Relaxed crystal structures

CaWO4 (I41/a), relaxed in PBEsol:
{"group": "I4_1/a", "origin": 2, "cell": {"a": 5.223, "c": 11.254}, "sites": [["Ca", "4a", 0, 0.25, 0.125], ["W", "4b", 0, 0.25, 0.625], ["O", "16f", 0.1559, 0.0084, 0.712]]}

ScTaO4 (P2/c), relaxed in PBEsol:
{"group": "P2/c", "cell": {"a": 4.797, "b": 5.671, "c": 5.093, "beta": 91.41}, "sites": [["Sc", "2f", 0.5, 0.6769, 0.25], ["Ta", "2e", 0, 0.1778, 0.25], ["O", "4g", 0.218, 0.8933, 0.4347], ["O", "4g", 0.2652, 0.3851, 0.4061]]}

AlTaO4 (P2/c), relaxed in PBEsol:
{"group": "P2/c", "cell": {"a": 4.528, "b": 5.453, "c": 4.883, "beta": 88.59}, "sites": [["Al", "2f", 0.5, 0.654, 0.25], ["Ta", "2e", 0, 0.1829, 0.25], ["O", "4g", 0.2333, 0.8821, 0.4123], ["O", "4g", 0.2766, 0.3893, 0.4274]]}
